Relaxed structures from a DFT study of these cases:
- tricarbonyl(1,3-cyclohexadiene)ruthenium adsorbed on a full inhibitor layer of acetic acid (bound by AcOH + NH2* → C2H3O2* + NH3; 4.3 per nm²) on amorphous Si3N4 with 4.3 NH2 and 4.3 NH per nm²
- the reaction Ru(chd)(CO)3 → Ru(chd)(CO)2* + CO (Ru(chd)(CO)3 = tricarbonyl(1,3-cyclohexadiene)ruthenium) at a full inhibitor layer of acetic acid (bound by AcOH + NH2* → C2H3O2* + NH3; 4.3 per nm²) on amorphous Si3N4 with 4.3 NH2 and 4.3 NH per nm²
- the reaction Ru(chd)(CO)3 → RuC9H8O3(NH2)* (in which the surface's Si-N bond parts, with what it took from the surface in brackets; Ru(chd)(CO)3 = tricarbonyl(1,3-cyclohexadiene)ruthenium) at a full inhibitor layer of acetic acid (bound by AcOH + NH2* → C2H3O2* + NH3; 4.3 per nm²) on amorphous Si3N4 with 4.3 NH2 and 4.3 NH per nm²
- the reaction [C2H3O2]* + Ru(chd)(CO)3 → [C2H3O2]Ru(chd)(CO)2* + CO (Ru(chd)(CO)3 = tricarbonyl(1,3-cyclohexadiene)ruthenium) at a full inhibitor layer of acetic acid (bound by AcOH + NH2* → C2H3O2* + NH3; 4.3 per nm²) on amorphous Si3N4 with 4.3 NH2 and 4.3 NH per nm²
- tricarbonyl(1,3-cyclohexadiene)ruthenium adsorbed on a full inhibitor layer of acetic acid (bound by AcOH + NH2* → C2H3O2* + NH3; 4.3 per nm²), less one molecule per cell, on amorphous Si3N4 with 4.3 NH2 and 4.3 NH per nm²
- the reaction Ru(chd)(CO)3 → RuC9H8O3(NH2)* (in which the surface's Si-N bond parts, with what it took from the surface in brackets; Ru(chd)(CO)3 = tricarbonyl(1,3-cyclohexadiene)ruthenium) at a full inhibitor layer of acetic acid (bound by AcOH + NH2* → C2H3O2* + NH3; 4.3 per nm²), less one molecule per cell, on amorphous Si3N4 with 4.3 NH2 and 4.3 NH per nm²
- the reaction Ru(chd)(CO)3 → Ru(chd)(CO)2* + CO (Ru(chd)(CO)3 = tricarbonyl(1,3-cyclohexadiene)ruthenium) at a full inhibitor layer of acetic acid (bound by AcOH + NH2* → C2H3O2* + NH3; 4.3 per nm²), less one molecule per cell, on amorphous Si3N4 with 4.3 NH2 and 4.3 NH per nm²
- the reaction [C2H3O2]* + Ru(chd)(CO)3 → [C2H3O2]Ru(chd)(CO)2* + CO (Ru(chd)(CO)3 = tricarbonyl(1,3-cyclohexadiene)ruthenium) at a full inhibitor layer of acetic acid (bound by AcOH + NH2* → C2H3O2* + NH3; 4.3 per nm²), less one molecule per cell, on amorphous Si3N4 with 4.3 NH2 and 4.3 NH per nm²

They can include metastable forms and reference structures, such as a clean host or a free molecule. Learned potentials proposed many of the starting structures, and made any amorphous part.

A slab (C16H40N42O10RuSi31), relaxed in r2SCAN+rVV10 with the first 39 atoms held:
140
Lattice="10.7284 0 0 0.5929 10.8538 0 0 0 27.5" pbc="T T F"
H 2.188 4.547 6
H 5.754 2.33 6.18
H 10.494 4.261 6.169
H 3.997 7.335 6.398
H 6.981 8.052 6.417
H 3.483 2.948 6.589
H 6.258 10.457 6.727
H 5.228 4.859 6.786
Si 1.007 4.577 6.898
H 1.956 8.568 7.009
H 10.335 1.802 7.178
N 3.734 6.919 7.282
Si 5.192 1.868 7.478
N 3.711 2.662 7.536
N 8.811 6.255 7.483
H 2.967 10.382 7.474
N 5.474 0.144 7.553
H 8.732 0.884 7.605
H 11.187 8.916 7.608
N 0.959 6.191 7.706
Si 7.428 7.49 7.714
N 8.138 0.096 7.828
Si 4.791 5.75 7.882
Si 2.231 7.385 7.867
N 10.335 8.554 8.019
N 1.193 3.546 8.275
Si 10.277 6.88 8.401
N 3.258 10.443 8.433
Si 10.619 2.415 8.501
N 6.178 6.616 8.522
Si 6.697 0.455 8.707
N 6.376 2.136 8.839
Si 2.889 3.427 8.774
Si 9.291 9.658 8.783
Si 8.696 4.95 8.914
N 7.897 8.588 8.904
N 9.094 3.269 8.985
N 3.942 4.813 9.137
N 2.371 7.853 9.543
Si 2.251 0.793 9.618
N 0.533 1.146 9.581
Si 3.474 9.265 9.638
Si 7.488 3.032 9.846
N 9.805 5.953 9.786
N 7.274 4.744 9.891
N 3.091 2.252 9.977
N 4.97 8.648 10.029
Si 6.631 8.919 10.029
Si 6.421 6.201 10.214
N 7.111 10.526 10.333
N 9.656 10.509 10.318
Si 3.946 5.082 10.83
N 3.376 10.553 10.825
Si 10.512 0.289 10.93
Si 1.972 7.06 11.093
N 7.036 7.595 11.082
N 5.009 6.294 11.237
N 2.309 5.337 11.253
N 7.747 2.462 11.474
Si 10.037 5.741 11.452
Si 8.43 10.304 11.5
Si 3.679 2.448 11.588
N 4.688 3.78 11.611
Si 4.697 7.944 11.639
N 0.386 7.05 11.727
N 0.918 9.713 11.708
N 10.536 4.116 11.842
N 3.02 7.996 12.146
N 4.73 1.237 12.155
N 10.47 1.385 12.303
Si 9.392 2.792 12.342
Si 1.464 4.234 12.309
Si 4.343 10.707 12.277
Si 10.627 8.534 12.435
N 8.956 8.835 12.375
Si 6.426 1.691 12.489
N 2.228 2.697 12.512
N 8.733 6.022 12.514
Si 7.923 7.484 12.51
H 4.917 4.085 12.557
N 5.238 9.282 12.621
N 7.372 0.341 12.867
Si 2.129 9.356 12.873
Si 1.285 1.428 13.204
H 8.523 5.318 13.216
N 2.899 10.841 13.344
H 5.638 9.195 13.545
H 7.797 10.659 13.706
O 6.202 2.632 13.868
N 8.923 3.233 13.903
O 1.466 4.914 13.876
O 6.997 7.616 13.898
N 0.906 8.593 13.92
O 3.701 5.174 13.961
H 7.966 3.362 14.189
H 1.194 7.654 14.184
H 9.578 3.693 14.514
C 2.619 5.216 14.504
O 6.806 5.486 14.61
O 0.784 1.925 14.72
C 6.537 6.65 14.737
H 9.103 0.233 14.76
O 5.543 0.831 15.048
C 5.78 2.015 15.01
H 4.751 7.614 15.317
H 7.745 9.543 15.422
O 2.807 2.469 15.541
C 1.611 2.415 15.677
C 9.64 10.605 15.732
O 9.516 5.69 15.826
C 9.863 6.797 15.777
C 5.659 7.236 15.794
H 5.168 3.851 15.86
C 2.446 5.642 15.923
H 2.733 6.691 16.01
Ru 10.448 8.558 16.007
C 8.594 9.72 16.07
C 5.712 2.957 16.161
H 0.29 0.303 16.325
H 1.428 5.527 16.275
H 6.146 8.085 16.275
H 6.727 3.275 16.413
H 3.135 5.065 16.54
H 5.393 6.479 16.526
H 10.658 3.343 16.646
C 10.712 10.666 16.665
C 0.871 2.858 16.902
H 5.241 2.467 17.006
C 1.023 8.119 17.259
C 8.829 9.001 17.309
H 0.631 1.981 17.504
H 1.501 3.515 17.493
H 8.138 8.192 17.532
C 10.404 10.754 18.147
O 1.702 7.931 18.179
H 9.514 0.927 18.392
C 9.283 9.775 18.529
H 0.581 10.547 18.721
H 8.43 10.306 18.969
H 9.633 9.069 19.286

A slab (C8H32N42O8Si31), relaxed in r2SCAN+rVV10 with the first 39 atoms held:
121
Lattice="10.7284 0 0 0.5929 10.8538 0 0 0 25" pbc="T T F"
H 2.188 4.547 6
H 5.754 2.33 6.18
H 10.494 4.261 6.169
H 3.997 7.335 6.398
H 6.981 8.052 6.418
H 3.483 2.948 6.589
H 6.258 10.457 6.727
H 5.228 4.859 6.786
Si 1.007 4.577 6.898
H 1.956 8.568 7.009
H 10.335 1.802 7.179
N 3.734 6.919 7.282
Si 5.192 1.868 7.478
N 3.711 2.662 7.536
N 8.811 6.255 7.483
H 2.967 10.382 7.474
N 5.474 0.144 7.553
H 8.732 0.884 7.606
H 11.187 8.916 7.608
N 0.959 6.191 7.706
Si 7.428 7.49 7.714
N 8.138 0.096 7.828
Si 4.791 5.75 7.882
Si 2.231 7.385 7.867
N 10.335 8.554 8.019
N 1.193 3.546 8.275
Si 10.277 6.88 8.401
N 3.258 10.443 8.433
Si 10.619 2.415 8.501
N 6.178 6.616 8.522
Si 6.697 0.455 8.707
N 6.376 2.136 8.839
Si 2.889 3.427 8.774
Si 9.291 9.658 8.783
Si 8.696 4.95 8.914
N 7.897 8.588 8.904
N 9.094 3.269 8.985
N 3.942 4.813 9.137
N 2.371 7.853 9.543
Si 2.26 0.797 9.614
N 0.539 1.14 9.565
Si 3.478 9.263 9.639
Si 7.492 3.033 9.834
N 9.803 5.959 9.784
N 7.27 4.741 9.884
N 3.085 2.263 9.991
N 4.977 8.646 10.032
Si 6.636 8.919 10.035
Si 6.419 6.199 10.213
N 7.107 10.53 10.343
N 9.647 10.514 10.316
Si 3.932 5.091 10.829
N 3.405 10.563 10.813
Si 10.523 0.265 10.903
Si 1.961 7.075 11.108
N 7.037 7.589 11.083
N 5.007 6.291 11.233
N 2.302 5.344 11.275
Si 10.031 5.751 11.448
N 7.763 2.462 11.458
Si 8.43 10.319 11.511
Si 3.667 2.451 11.609
N 4.657 3.796 11.638
Si 4.701 7.941 11.64
N 0.952 9.683 11.631
N 11.104 7.057 11.749
N 10.524 4.111 11.811
N 3.03 7.998 12.149
N 4.742 1.254 12.182
N 10.479 1.367 12.27
Si 9.414 2.779 12.297
Si 1.445 4.229 12.307
Si 4.366 10.705 12.262
Si 10.631 8.566 12.446
N 8.949 8.845 12.375
Si 6.443 1.719 12.486
N 2.216 2.698 12.545
N 8.707 5.999 12.492
Si 7.93 7.483 12.504
H 4.895 4.106 12.577
N 5.267 9.282 12.614
N 7.399 0.379 12.888
Si 2.129 9.36 12.858
Si 1.28 1.393 13.191
H 8.596 5.307 13.233
N 2.928 10.837 13.321
H 5.533 9.149 13.58
H 7.837 10.695 13.729
O 6.244 2.741 13.815
N 9.002 3.311 13.878
O 1.333 4.895 13.874
O 6.932 7.5 13.861
N 0.857 8.791 13.888
O 3.532 5.258 14.174
H 8.384 2.746 14.439
H 9.812 3.575 14.424
C 2.392 5.297 14.585
H 0.93 8.109 14.627
O 0.734 1.753 14.735
C 5.825 2.227 14.999
C 7.325 7.172 15.113
O 5.684 1.04 15.177
O 8.474 6.953 15.406
H 4.873 3.997 15.648
H 5.369 6.511 15.632
O 2.67 2.411 15.683
C 1.503 2.123 15.777
C 5.621 3.295 16.021
C 2.021 5.782 15.956
H 0.972 6.07 16.018
C 6.158 7.14 16.051
H 5.752 8.151 16.143
H 6.554 3.849 16.155
H 2.672 6.607 16.242
H 2.201 4.96 16.654
H 5.291 2.855 16.956
H 10.631 2.876 16.966
H 6.468 6.784 17.029
C 0.713 2.149 17.051
H 0.249 1.175 17.211
H 1.357 2.405 17.887

A slab (C17H40N42O11RuSi31), relaxed in r2SCAN+rVV10 with the first 39 atoms held:
142
Lattice="10.7284 0 0 0.5929 10.8538 0 0 0 27.5" pbc="T T F"
H 2.188 4.547 6
H 5.754 2.33 6.18
H 10.494 4.261 6.169
H 3.997 7.335 6.398
H 6.981 8.052 6.417
H 3.483 2.948 6.589
H 6.258 10.457 6.727
H 5.228 4.859 6.786
Si 1.007 4.577 6.898
H 1.956 8.568 7.009
H 10.335 1.802 7.178
N 3.734 6.919 7.282
Si 5.192 1.868 7.478
N 3.711 2.662 7.536
N 8.811 6.255 7.483
H 2.967 10.382 7.474
N 5.474 0.144 7.553
H 8.732 0.884 7.605
H 11.187 8.916 7.608
N 0.959 6.191 7.706
Si 7.428 7.49 7.714
N 8.138 0.096 7.828
Si 4.791 5.75 7.882
Si 2.231 7.385 7.867
N 10.335 8.554 8.019
N 1.193 3.546 8.275
Si 10.277 6.88 8.401
N 3.258 10.443 8.433
Si 10.619 2.415 8.501
N 6.178 6.616 8.522
Si 6.697 0.455 8.707
N 6.376 2.136 8.839
Si 2.889 3.427 8.774
Si 9.291 9.658 8.783
Si 8.696 4.95 8.914
N 7.897 8.588 8.904
N 9.094 3.269 8.985
N 3.942 4.813 9.137
N 2.371 7.853 9.543
Si 2.237 0.795 9.615
N 0.524 1.121 9.591
Si 3.469 9.264 9.631
Si 7.492 3.034 9.841
N 9.803 5.967 9.791
N 7.269 4.743 9.882
N 3.073 2.259 9.987
N 4.973 8.674 10.007
Si 6.632 8.925 10.017
Si 6.397 6.189 10.204
N 9.714 10.448 10.343
N 7.133 10.532 10.32
Si 3.916 5.1 10.825
N 3.341 10.543 10.821
Si 10.538 0.255 11.002
Si 1.971 7.097 11.115
N 6.962 7.592 11.081
N 4.982 6.301 11.214
N 2.295 5.374 11.273
N 7.774 2.468 11.462
Si 10.036 5.76 11.458
Si 8.428 10.309 11.491
Si 3.685 2.475 11.589
N 4.675 3.816 11.612
Si 4.739 7.956 11.622
N 10.55 4.143 11.841
N 11.114 7.083 11.756
N 0.865 9.709 12.038
N 4.782 1.27 12.088
N 3.045 8.031 12.126
Si 4.397 10.748 12.226
N 10.512 1.425 12.28
Si 9.422 2.814 12.325
Si 1.467 4.273 12.341
N 8.858 8.817 12.277
Si 6.466 1.708 12.485
N 8.705 6.023 12.493
Si 7.86 7.466 12.5
Si 10.496 8.491 12.493
N 2.257 2.748 12.554
H 4.898 4.121 12.558
N 5.25 9.312 12.6
N 7.406 0.354 12.868
Si 2.281 9.395 12.948
Si 1.321 1.454 13.199
H 8.562 5.336 13.235
N 2.415 0.087 13.295
H 5.709 9.248 13.498
H 7.914 10.699 13.739
O 6.228 2.668 13.846
N 8.957 3.327 13.865
O 1.418 4.91 13.916
O 6.923 7.577 13.871
O 3.647 5.167 14.059
O 10.534 8.232 14.154
H 8.054 3.194 14.285
H 9.643 3.701 14.502
C 2.558 5.154 14.595
N 1.861 8.928 14.617
O 0.711 1.775 14.713
C 6.708 6.728 14.914
O 5.413 0.906 14.99
C 5.691 2.079 14.965
O 7.247 5.659 15.013
C 0.661 8.58 15.102
H 2.494 9.287 15.32
H 4.739 7.32 15.37
H 4.963 3.9 15.733
C 1.388 2.113 15.831
O 2.58 2.283 15.856
C 5.713 7.303 15.87
C 2.336 5.44 16.038
O 8.231 9.821 15.958
C 5.55 3.05 16.082
H 1.955 6.46 16.143
H 5.983 8.329 16.125
H 6.534 3.443 16.349
C 9.185 9.366 16.427
H 1.579 4.784 16.46
H 3.271 5.345 16.583
H 10.596 3.191 16.846
H 5.65 6.685 16.761
H 5.07 2.57 16.928
H 10.472 1.449 17.01
C 0.452 2.277 16.988
O 9.801 5.699 17
C 10.167 6.795 16.986
Ru 10.784 8.571 17.041
H 2.941 8.185 17.18
H 2.155 10.563 17.411
H 1.007 2.349 17.92
C 2.111 8.378 17.859
C 1.675 9.745 17.938
C 11.234 9.939 18.719
H 10.148 0.049 18.762
H 2.267 6.484 18.846
C 2.129 7.534 19.118
C 10.668 8.771 19.296
H 2.997 7.809 19.731
H 9.689 8.881 19.752
C 0.831 7.716 19.918
H 11.009 6.774 19.977
H 1.061 8.001 20.953

A slab (C17H40N42O11RuSi31), relaxed in r2SCAN+rVV10 with the first 39 atoms held:
142
Lattice="10.7284 0 0 0.5929 10.8538 0 0 0 27.5" pbc="T T F"
H 2.188 4.547 6
H 5.754 2.33 6.18
H 10.494 4.261 6.169
H 3.997 7.335 6.398
H 6.981 8.052 6.417
H 3.483 2.948 6.589
H 6.258 10.457 6.727
H 5.228 4.859 6.786
Si 1.007 4.577 6.898
H 1.956 8.568 7.009
H 10.335 1.802 7.178
N 3.734 6.919 7.282
Si 5.192 1.868 7.478
N 3.711 2.662 7.536
N 8.811 6.255 7.483
H 2.967 10.382 7.474
N 5.474 0.144 7.553
H 8.732 0.884 7.605
H 11.187 8.916 7.608
N 0.959 6.191 7.706
Si 7.428 7.49 7.714
N 8.138 0.096 7.828
Si 4.791 5.75 7.882
Si 2.231 7.385 7.867
N 10.335 8.554 8.019
N 1.193 3.546 8.275
Si 10.277 6.88 8.401
N 3.258 10.443 8.433
Si 10.619 2.415 8.501
N 6.178 6.616 8.522
Si 6.697 0.455 8.707
N 6.376 2.136 8.839
Si 2.889 3.427 8.774
Si 9.291 9.658 8.783
Si 8.696 4.95 8.914
N 7.897 8.588 8.904
N 9.094 3.269 8.985
N 3.942 4.813 9.137
N 2.371 7.853 9.543
Si 2.236 0.795 9.615
N 0.523 1.12 9.591
Si 3.47 9.264 9.63
Si 7.492 3.034 9.84
N 9.803 5.967 9.791
N 7.269 4.742 9.881
N 3.073 2.258 9.987
N 4.973 8.674 10.01
Si 6.633 8.923 10.02
Si 6.398 6.189 10.204
N 9.713 10.445 10.346
N 7.133 10.531 10.322
Si 3.916 5.102 10.825
N 3.34 10.543 10.821
Si 10.538 0.253 11.003
Si 1.969 7.098 11.115
N 6.972 7.588 11.077
N 4.983 6.303 11.215
N 2.294 5.375 11.272
N 7.776 2.467 11.461
Si 10.034 5.76 11.458
Si 8.427 10.309 11.494
Si 3.685 2.475 11.589
N 4.675 3.816 11.61
Si 4.733 7.956 11.624
N 10.549 4.143 11.84
N 11.112 7.084 11.755
N 0.862 9.709 12.043
N 4.781 1.27 12.091
N 3.042 8.03 12.129
Si 4.396 10.747 12.225
N 10.513 1.424 12.281
Si 9.424 2.814 12.323
Si 1.467 4.272 12.34
N 8.855 8.818 12.287
Si 6.466 1.711 12.483
N 8.703 6.02 12.494
Si 7.859 7.464 12.502
Si 10.494 8.489 12.497
N 2.257 2.748 12.553
H 4.9 4.12 12.556
N 5.253 9.312 12.598
N 7.407 0.359 12.871
Si 2.278 9.393 12.952
Si 1.322 1.453 13.199
H 8.581 5.343 13.249
N 2.416 0.085 13.296
H 5.688 9.239 13.507
H 7.903 10.698 13.737
O 6.231 2.681 13.838
N 8.963 3.334 13.864
O 1.419 4.907 13.915
O 6.901 7.559 13.86
O 3.647 5.163 14.055
O 10.536 8.224 14.157
H 8.078 3.157 14.304
H 9.66 3.688 14.501
C 2.559 5.148 14.594
N 1.86 8.924 14.62
O 0.715 1.774 14.715
O 5.433 0.929 15.009
C 5.702 2.103 14.967
C 6.756 6.755 14.951
O 7.391 5.749 15.115
C 0.663 8.569 15.106
H 4.743 7.243 15.347
H 2.496 9.281 15.323
H 4.968 3.932 15.708
C 1.403 2.107 15.828
O 2.596 2.281 15.841
C 5.705 7.293 15.867
C 2.341 5.426 16.038
O 8.204 9.717 15.96
C 5.561 3.091 16.07
H 1.97 6.449 16.15
H 5.915 8.338 16.102
H 6.544 3.493 16.326
C 9.172 9.3 16.438
H 1.579 4.775 16.458
H 3.276 5.32 16.582
H 5.66 6.698 16.775
H 5.088 2.623 16.926
H 10.616 3.169 16.867
H 10.508 1.425 17.024
C 0.481 2.26 16.997
C 10.201 6.764 17.033
O 9.86 5.662 17.095
Ru 10.792 8.55 17.05
H 2.949 8.176 17.174
H 2.154 10.552 17.406
H 1.047 2.332 17.922
C 2.122 8.367 17.857
C 1.681 9.733 17.938
C 11.243 9.923 18.723
H 10.153 0.031 18.768
H 2.294 6.476 18.848
C 2.151 7.526 19.118
C 10.684 8.751 19.302
H 3.021 7.807 19.725
H 9.707 8.856 19.762
C 0.856 7.703 19.924
H 11.04 6.758 19.988
H 1.089 7.992 20.957

A slab (C8H32N42O8Si31), relaxed in r2SCAN+rVV10 with the first 39 atoms held:
121
Lattice="10.7284 0 0 0.5929 10.8538 0 0 0 25" pbc="T T F"
H 2.188 4.547 6
H 5.754 2.33 6.18
H 10.494 4.261 6.169
H 3.997 7.335 6.398
H 6.981 8.052 6.418
H 3.483 2.948 6.589
H 6.258 10.457 6.727
H 5.228 4.859 6.786
Si 1.007 4.577 6.898
H 1.956 8.568 7.009
H 10.335 1.802 7.179
N 3.734 6.919 7.282
Si 5.192 1.868 7.478
N 3.711 2.662 7.536
N 8.811 6.255 7.483
H 2.967 10.382 7.474
N 5.474 0.144 7.553
H 8.732 0.884 7.606
H 11.187 8.916 7.608
N 0.959 6.191 7.706
Si 7.428 7.49 7.714
N 8.138 0.096 7.828
Si 4.791 5.75 7.882
Si 2.231 7.385 7.867
N 10.335 8.554 8.019
N 1.193 3.546 8.275
Si 10.277 6.88 8.401
N 3.258 10.443 8.433
Si 10.619 2.415 8.501
N 6.178 6.616 8.522
Si 6.697 0.455 8.707
N 6.376 2.136 8.839
Si 2.889 3.427 8.774
Si 9.291 9.658 8.783
Si 8.696 4.95 8.914
N 7.897 8.588 8.904
N 9.094 3.269 8.985
N 3.942 4.813 9.137
N 2.371 7.853 9.543
Si 2.259 0.797 9.617
N 0.539 1.147 9.575
Si 3.477 9.262 9.639
Si 7.492 3.032 9.836
N 9.802 5.96 9.779
N 7.271 4.74 9.886
N 3.088 2.263 9.991
N 4.976 8.648 10.031
Si 6.635 8.92 10.033
Si 6.421 6.199 10.214
N 7.107 10.53 10.341
N 9.649 10.521 10.314
Si 3.934 5.087 10.83
N 3.404 10.562 10.814
Si 10.522 0.271 10.913
Si 1.966 7.068 11.107
N 7.032 7.593 11.085
N 5.008 6.289 11.234
N 2.307 5.339 11.284
Si 10.034 5.747 11.439
N 7.759 2.457 11.463
Si 8.433 10.318 11.504
Si 3.663 2.45 11.61
N 4.657 3.793 11.644
Si 4.704 7.941 11.639
N 0.948 9.688 11.639
N 11.106 7.054 11.735
N 10.524 4.103 11.781
N 3.034 7.995 12.144
N 4.737 1.252 12.185
N 10.468 1.368 12.291
Si 9.413 2.792 12.296
Si 1.437 4.224 12.311
Si 4.358 10.704 12.268
Si 10.635 8.556 12.442
N 8.955 8.846 12.364
Si 6.438 1.71 12.485
N 8.71 6.002 12.479
Si 7.935 7.487 12.499
N 2.218 2.693 12.55
H 4.898 4.103 12.583
N 5.265 9.281 12.621
N 7.395 0.369 12.891
Si 2.131 9.352 12.857
Si 1.273 1.4 13.22
H 8.581 5.295 13.2
N 2.92 10.834 13.328
H 5.496 9.139 13.595
H 7.771 10.653 13.697
O 6.248 2.707 13.839
N 9.003 3.354 13.859
O 1.254 4.888 13.858
O 6.957 7.498 13.873
N 0.87 8.755 13.881
H 8.296 2.926 14.431
H 9.755 3.732 14.421
O 3.435 5.061 14.354
H 9.424 0.435 14.619
H 0.957 8.036 14.584
C 2.272 5.126 14.697
O 0.919 1.913 14.751
C 5.788 2.167 14.997
O 5.589 0.981 15.126
C 7.483 7.321 15.109
O 8.673 7.257 15.304
C 9.865 0.527 15.613
C 10.699 1.76 15.706
H 4.82 3.899 15.722
H 11.092 10.502 15.739
H 5.631 6.551 15.834
C 5.593 3.201 16.054
C 1.797 5.438 16.078
H 0.96 6.138 16.051
H 6.512 3.777 16.18
C 6.417 7.236 16.155
H 5.959 8.221 16.273
H 9.094 0.547 16.378
H 1.402 4.513 16.511
O 10.598 2.596 16.567
H 2.61 5.822 16.688
H 5.31 2.73 16.99
H 6.847 6.926 17.103

A slab (C17H40N42O11RuSi31), relaxed in r2SCAN+rVV10 with the first 39 atoms held:
142
Lattice="10.7284 0 0 0.5929 10.8538 0 0 0 27.5" pbc="T T F"
H 2.188 4.547 6
H 5.754 2.33 6.18
H 10.494 4.261 6.169
H 3.997 7.335 6.398
H 6.981 8.052 6.417
H 3.483 2.948 6.589
H 6.258 10.457 6.727
H 5.228 4.859 6.786
Si 1.007 4.577 6.898
H 1.956 8.568 7.009
H 10.335 1.802 7.178
N 3.734 6.919 7.282
Si 5.192 1.868 7.478
N 3.711 2.662 7.536
N 8.811 6.255 7.483
H 2.967 10.382 7.474
N 5.474 0.144 7.553
H 8.732 0.884 7.605
H 11.187 8.916 7.608
N 0.959 6.191 7.706
Si 7.428 7.49 7.714
N 8.138 0.096 7.828
Si 4.791 5.75 7.882
Si 2.231 7.385 7.867
N 10.335 8.554 8.019
N 1.193 3.546 8.275
Si 10.277 6.88 8.401
N 3.258 10.443 8.433
Si 10.619 2.415 8.501
N 6.178 6.616 8.522
Si 6.697 0.455 8.707
N 6.376 2.136 8.839
Si 2.889 3.427 8.774
Si 9.291 9.658 8.783
Si 8.696 4.95 8.914
N 7.897 8.588 8.904
N 9.094 3.269 8.985
N 3.942 4.813 9.137
N 2.371 7.853 9.543
Si 2.262 0.797 9.614
N 0.542 1.144 9.567
Si 3.478 9.263 9.64
Si 7.491 3.034 9.836
N 9.804 5.958 9.781
N 7.27 4.741 9.882
N 3.085 2.265 9.994
N 4.977 8.649 10.035
Si 6.637 8.918 10.037
Si 6.421 6.199 10.216
N 7.108 10.53 10.342
N 9.649 10.528 10.31
Si 3.933 5.09 10.829
N 3.409 10.565 10.811
Si 10.527 0.267 10.904
Si 1.961 7.073 11.105
N 7.035 7.59 11.088
N 5.007 6.292 11.234
N 2.305 5.344 11.277
Si 10.03 5.749 11.444
N 7.757 2.466 11.468
Si 8.434 10.321 11.503
Si 3.667 2.453 11.61
N 4.66 3.796 11.641
Si 4.695 7.942 11.642
N 0.955 9.685 11.631
N 11.104 7.055 11.746
N 10.527 4.109 11.803
N 3.026 7.996 12.14
N 4.739 1.252 12.183
N 10.479 1.371 12.274
Si 9.414 2.787 12.301
Si 1.442 4.239 12.315
N 8.956 8.85 12.349
Si 4.366 10.699 12.263
Si 10.632 8.564 12.439
Si 6.441 1.707 12.487
N 8.692 5.991 12.47
Si 7.939 7.49 12.502
N 2.221 2.707 12.558
H 4.888 4.112 12.581
N 5.268 9.274 12.627
N 7.4 0.371 12.889
Si 2.133 9.35 12.861
Si 1.285 1.399 13.186
H 8.617 5.316 13.23
N 2.921 10.84 13.317
H 5.396 9.107 13.619
H 7.791 10.658 13.701
O 6.237 2.696 13.852
N 8.994 3.324 13.872
O 1.309 4.91 13.871
O 7.028 7.54 13.925
N 0.851 8.792 13.884
O 3.517 5.081 14.236
H 8.226 2.919 14.378
H 9.761 3.559 14.487
C 2.376 5.18 14.636
H 0.926 8.102 14.617
O 0.857 1.825 14.743
C 5.768 2.158 15.005
C 7.673 7.475 15.112
O 5.603 0.969 15.152
O 8.876 7.379 15.19
O 3.72 8.329 15.213
H 10.605 10.407 15.35
H 9.318 1.152 15.617
H 4.837 3.951 15.65
C 0.702 1.02 15.804
C 10.069 0.45 15.98
C 5.524 3.2 16.047
C 1.997 5.565 16.032
H 1.129 6.223 16.041
C 3.362 8.938 16.135
H 5.93 6.825 16.152
H 6.462 3.716 16.271
C 6.736 7.552 16.274
H 6.264 8.538 16.284
O 1.652 0.829 16.543
H 2.838 6.029 16.54
H 1.709 4.653 16.562
H 5.127 2.739 16.946
H 9.902 0.163 17.015
C 9.408 4.668 16.994
H 7.279 7.392 17.201
Ru 2.803 9.811 17.678
O 8.886 5.248 17.806
C 1.235 8.81 17.879
O 11.094 8.08 18.102
H 5.653 10.185 18.127
H 4.648 7.877 18.508
C 4.729 10.031 18.671
H 3.553 1.266 18.754
C 4.129 8.733 18.932
C 3.325 0.256 19.079
C 2.682 10.782 19.705
H 1.397 0.748 19.869
H 2.914 7.567 20.242
C 3.516 8.477 20.295
C 2.647 9.668 20.736
H 1.614 9.354 20.888
H 4.31 8.281 21.025
H 2.998 10.056 21.7
